Relaxed structures from a DFT study of MoO(CH3)Cl2 adsorbed on Mo(110)

They can include metastable forms and reference structures, such as a clean host or a free molecule. Learned potentials proposed many of the starting structures, and made any amorphous part.

A slab (CCl2H3Mo65O), relaxed in rev-vdW-DF2 with the first 32 atoms held:
72
Lattice="10.9074 0 0 -3.6358 10.2836 0 0 0 22.5" pbc="T T F"
Mo 0 0 6
Mo 2.727 0 6
Mo 5.454 0 6
Mo 8.181 0 6
Mo -0.909 2.571 6
Mo 1.818 2.571 6
Mo 4.545 2.571 6
Mo 7.272 2.571 6
Mo -1.818 5.142 6
Mo 0.909 5.142 6
Mo 3.636 5.142 6
Mo 6.363 5.142 6
Mo -2.727 7.713 6
Mo 0 7.713 6
Mo 2.727 7.713 6
Mo 5.454 7.713 6
Mo 0.909 1.285 8.226
Mo 3.636 1.285 8.226
Mo 6.363 1.285 8.226
Mo 9.089 1.285 8.226
Mo 0 3.856 8.226
Mo 2.727 3.856 8.226
Mo 5.454 3.856 8.226
Mo 8.181 3.856 8.226
Mo -0.909 6.427 8.226
Mo 1.818 6.427 8.226
Mo 4.545 6.427 8.226
Mo 7.272 6.427 8.226
Mo -1.818 8.998 8.226
Mo 0.909 8.998 8.226
Mo 3.636 8.998 8.226
Mo 6.363 8.998 8.226
Mo -0.885 2.615 10.426
Mo 2.71 7.688 10.438
Mo 2.728 -0.001 10.451
Mo 10.899 0.001 10.464
Mo 1.823 2.567 10.466
Mo 4.571 2.553 10.477
Mo 7.283 2.567 10.478
Mo -1.818 5.144 10.476
Mo 3.649 5.128 10.457
Mo 6.365 5.146 10.452
Mo 0.93 5.153 10.46
Mo -0.018 7.713 10.459
Mo 5.43 7.73 10.48
Mo 8.161 7.72 10.467
Mo 1.828 10.257 10.467
Mo 4.524 10.278 10.459
Mo 0.986 1.253 12.583
Mo 3.657 1.285 12.611
Mo 9.167 1.303 12.556
Mo 0.039 3.813 12.618
Mo 2.711 3.849 12.611
Mo 5.463 3.854 12.61
Mo 8.11 3.927 12.622
Mo -0.917 6.449 12.586
Mo 1.801 6.403 12.556
Mo 4.565 6.378 12.576
Mo 7.275 6.432 12.602
Mo -1.817 9.005 12.598
Mo 0.875 9.002 12.576
Mo 3.604 8.934 12.733
Mo 6.36 9.034 12.733
Mo 6.322 1.313 12.851
H 3.031 7.874 14.417
Mo 8.215 0.172 14.646
Cl 9.396 2.997 14.558
O 6.721 1.302 14.773
C 3.526 8.637 15.117
Cl 6.667 9.28 15.254
H 4.215 8.027 15.721
H 2.692 9.016 15.733

A slab (CCl2H3Mo65O), relaxed in rev-vdW-DF2 with the first 32 atoms held:
72
Lattice="10.9074 0 0 -3.6358 10.2836 0 0 0 22.5" pbc="T T F"
Mo 0 0 6
Mo 2.727 0 6
Mo 5.454 0 6
Mo 8.181 0 6
Mo -0.909 2.571 6
Mo 1.818 2.571 6
Mo 4.545 2.571 6
Mo 7.272 2.571 6
Mo -1.818 5.142 6
Mo 0.909 5.142 6
Mo 3.636 5.142 6
Mo 6.363 5.142 6
Mo -2.727 7.713 6
Mo 0 7.713 6
Mo 2.727 7.713 6
Mo 5.454 7.713 6
Mo 0.909 1.285 8.226
Mo 3.636 1.285 8.226
Mo 6.363 1.285 8.226
Mo 9.089 1.285 8.226
Mo 0 3.856 8.226
Mo 2.727 3.856 8.226
Mo 5.454 3.856 8.226
Mo 8.181 3.856 8.226
Mo -0.909 6.427 8.226
Mo 1.818 6.427 8.226
Mo 4.545 6.427 8.226
Mo 7.272 6.427 8.226
Mo -1.818 8.998 8.226
Mo 0.909 8.998 8.226
Mo 3.636 8.998 8.226
Mo 6.363 8.998 8.226
Mo 7.273 2.563 10.444
Mo 9.993 2.575 10.447
Mo -1.81 5.143 10.444
Mo 2.732 7.71 10.446
Mo 2.709 0.013 10.484
Mo 5.44 0.001 10.485
Mo 1.842 2.592 10.459
Mo 4.551 2.583 10.45
Mo 6.36 5.144 10.47
Mo 0.916 5.15 10.462
Mo 3.636 5.158 10.467
Mo -0.005 7.726 10.485
Mo 5.439 7.708 10.467
Mo 8.172 7.703 10.451
Mo 4.539 10.275 10.462
Mo 7.26 10.254 10.459
Mo 6.398 1.302 12.603
Mo 9.028 1.344 12.633
Mo 0.8 1.364 12.649
Mo -0.075 3.897 12.633
Mo 2.71 3.863 12.637
Mo 5.469 3.852 12.565
Mo 8.15 3.879 12.597
Mo -0.913 6.39 12.603
Mo 1.82 6.423 12.616
Mo 4.524 6.444 12.594
Mo 7.282 6.415 12.566
Mo 1.007 8.93 12.648
Mo 3.642 8.999 12.617
Mo 6.352 9.014 12.638
Mo 3.713 1.287 12.705
Mo -1.793 8.927 12.704
O -0.257 9.822 13.994
C -0.247 2.107 14.526
Mo 1.771 0.677 14.618
H 9.616 1.752 14.772
H -0.259 3.21 14.771
Cl 3.253 2.63 14.903
Cl 7.691 8.915 14.905
H 0.287 1.729 15.491

A slab (CCl2H3Mo65O), relaxed in rev-vdW-DF2 with the first 32 atoms held:
72
Lattice="10.9074 0 0 -3.6358 10.2836 0 0 0 22.5" pbc="T T F"
Mo 0 0 6
Mo 2.727 0 6
Mo 5.454 0 6
Mo 8.181 0 6
Mo -0.909 2.571 6
Mo 1.818 2.571 6
Mo 4.545 2.571 6
Mo 7.272 2.571 6
Mo -1.818 5.142 6
Mo 0.909 5.142 6
Mo 3.636 5.142 6
Mo 6.363 5.142 6
Mo -2.727 7.713 6
Mo 0 7.713 6
Mo 2.727 7.713 6
Mo 5.454 7.713 6
Mo 0.909 1.285 8.226
Mo 3.636 1.285 8.226
Mo 6.363 1.285 8.226
Mo 9.089 1.285 8.226
Mo 0 3.856 8.226
Mo 2.727 3.856 8.226
Mo 5.454 3.856 8.226
Mo 8.181 3.856 8.226
Mo -0.909 6.427 8.226
Mo 1.818 6.427 8.226
Mo 4.545 6.427 8.226
Mo 7.272 6.427 8.226
Mo -1.818 8.998 8.226
Mo 0.909 8.998 8.226
Mo 3.636 8.998 8.226
Mo 6.363 8.998 8.226
Mo 4.55 2.576 10.439
Mo 5.451 7.702 10.45
Mo 4.538 10.245 10.45
Mo 2.714 0.013 10.463
Mo -0.875 2.584 10.468
Mo 1.815 2.589 10.453
Mo 7.26 2.577 10.453
Mo -1.806 5.131 10.485
Mo 3.637 5.143 10.465
Mo 6.374 5.133 10.467
Mo 0.918 5.151 10.453
Mo -0.001 7.711 10.457
Mo 2.72 7.691 10.461
Mo 8.154 7.726 10.471
Mo 1.817 10.276 10.461
Mo 7.247 10.281 10.476
Mo 9.01 1.264 12.533
Mo 3.681 1.269 12.583
Mo 6.273 1.35 12.621
Mo 2.726 3.868 12.56
Mo 5.491 3.86 12.608
Mo -0.895 6.427 12.583
Mo 1.82 6.423 12.602
Mo 7.269 6.447 12.608
Mo 4.566 6.459 12.601
Mo -1.777 8.975 12.563
Mo 0.903 8.985 12.588
Mo 3.685 8.969 12.601
Mo 0.939 1.316 12.728
Mo 0.006 3.84 12.7
Mo 8.164 3.896 12.668
Mo 6.464 8.937 12.934
H 2.18 1.494 14.416
Cl 7.448 0.44 14.607
Mo 10.171 0.984 14.667
O 6.451 9.382 14.81
Cl 9.608 3.544 14.909
C 1.324 1.298 15.164
H 1.657 0.41 15.726
H 1.375 2.201 15.8

A slab (CCl2H3Mo65O), relaxed in rev-vdW-DF2 with the first 32 atoms held:
72
Lattice="10.9074 0 0 -3.6358 10.2836 0 0 0 22.5" pbc="T T F"
Mo 0 0 6
Mo 2.727 0 6
Mo 5.454 0 6
Mo 8.181 0 6
Mo -0.909 2.571 6
Mo 1.818 2.571 6
Mo 4.545 2.571 6
Mo 7.272 2.571 6
Mo -1.818 5.142 6
Mo 0.909 5.142 6
Mo 3.636 5.142 6
Mo 6.363 5.142 6
Mo -2.727 7.713 6
Mo 0 7.713 6
Mo 2.727 7.713 6
Mo 5.454 7.713 6
Mo 0.909 1.285 8.226
Mo 3.636 1.285 8.226
Mo 6.363 1.285 8.226
Mo 9.089 1.285 8.226
Mo 0 3.856 8.226
Mo 2.727 3.856 8.226
Mo 5.454 3.856 8.226
Mo 8.181 3.856 8.226
Mo -0.909 6.427 8.226
Mo 1.818 6.427 8.226
Mo 4.545 6.427 8.226
Mo 7.272 6.427 8.226
Mo -1.818 8.998 8.226
Mo 0.909 8.998 8.226
Mo 3.636 8.998 8.226
Mo 6.363 8.998 8.226
Mo 2.721 0.008 10.446
Mo 0.886 5.131 10.443
Mo 6.372 5.14 10.45
Mo 7.269 10.278 10.445
Mo 5.476 0.023 10.457
Mo 8.179 0.007 10.462
Mo 1.821 2.579 10.451
Mo 4.553 2.577 10.465
Mo 7.276 2.586 10.47
Mo 9.993 2.57 10.467
Mo 3.642 5.149 10.468
Mo 9.079 5.136 10.463
Mo -0.013 7.692 10.464
Mo 2.711 7.726 10.479
Mo 5.442 7.719 10.485
Mo 8.183 7.699 10.467
Mo 0.865 1.334 12.598
Mo 3.573 1.328 12.627
Mo 6.339 1.272 12.645
Mo 9.101 1.287 12.575
Mo 2.721 3.832 12.6
Mo 0.014 3.875 12.586
Mo 5.448 3.86 12.615
Mo 8.159 3.868 12.597
Mo 1.882 6.388 12.628
Mo 4.646 6.367 12.647
Mo 7.287 6.436 12.609
Mo 6.387 9.019 12.608
Mo -1.887 9.075 12.616
Mo 0.806 9.077 12.634
Mo -0.89 6.427 12.713
Mo 3.703 9.017 12.722
O 3.301 7.226 13.971
C -0.336 9.752 14.487
Mo 1.546 8.14 14.616
H -1.425 9.463 14.667
H 3.354 0.554 14.781
Cl 3.132 10.06 14.954
Cl -0.192 6.49 15.156
H 0.091 9.293 15.458

A slab (CCl2H3Mo65O), relaxed in rev-vdW-DF2 with the first 32 atoms held:
72
Lattice="10.9074 0 0 -3.6358 10.2836 0 0 0 22.5" pbc="T T F"
Mo 0 0 6
Mo 2.727 0 6
Mo 5.454 0 6
Mo 8.181 0 6
Mo -0.909 2.571 6
Mo 1.818 2.571 6
Mo 4.545 2.571 6
Mo 7.272 2.571 6
Mo -1.818 5.142 6
Mo 0.909 5.142 6
Mo 3.636 5.142 6
Mo 6.363 5.142 6
Mo -2.727 7.713 6
Mo 0 7.713 6
Mo 2.727 7.713 6
Mo 5.454 7.713 6
Mo 0.909 1.285 8.226
Mo 3.636 1.285 8.226
Mo 6.363 1.285 8.226
Mo 9.089 1.285 8.226
Mo 0 3.856 8.226
Mo 2.727 3.856 8.226
Mo 5.454 3.856 8.226
Mo 8.181 3.856 8.226
Mo -0.909 6.427 8.226
Mo 1.818 6.427 8.226
Mo 4.545 6.427 8.226
Mo 7.272 6.427 8.226
Mo -1.818 8.998 8.226
Mo 0.909 8.998 8.226
Mo 3.636 8.998 8.226
Mo 6.363 8.998 8.226
Mo 1.849 2.607 10.411
Mo 4.576 2.575 10.45
Mo 0.911 5.164 10.445
Mo 5.439 7.684 10.435
Mo 7.249 10.272 10.447
Mo 2.721 0.007 10.484
Mo 5.449 0.003 10.486
Mo -0.883 2.572 10.462
Mo 7.283 2.575 10.465
Mo -1.81 5.13 10.47
Mo 3.642 5.149 10.462
Mo 6.382 5.132 10.481
Mo -0.022 7.718 10.451
Mo 2.709 7.719 10.481
Mo 8.173 7.716 10.485
Mo 4.524 10.265 10.469
Mo 2.734 3.894 12.54
Mo 6.266 1.289 12.644
Mo 1.024 1.369 12.612
Mo 5.47 3.816 12.616
Mo -0.011 3.888 12.623
Mo -0.902 6.42 12.597
Mo 1.809 6.412 12.598
Mo 4.526 6.438 12.59
Mo 7.298 6.355 12.616
Mo 6.294 8.999 12.645
Mo 3.61 1.294 12.665
Mo 9.087 1.293 12.656
Mo 8.13 3.872 12.668
Mo -1.821 8.911 12.719
Mo 3.711 8.916 12.661
Mo 0.829 9.003 12.651
O 7.699 8.808 14.228
Mo 10.697 0.429 14.432
Cl 2.393 9.847 14.556
H 3.251 1.17 14.734
C 2.139 1.419 14.673
Cl 9.592 2.869 14.704
H 2.032 2.409 15.142
H 1.812 0.653 15.427
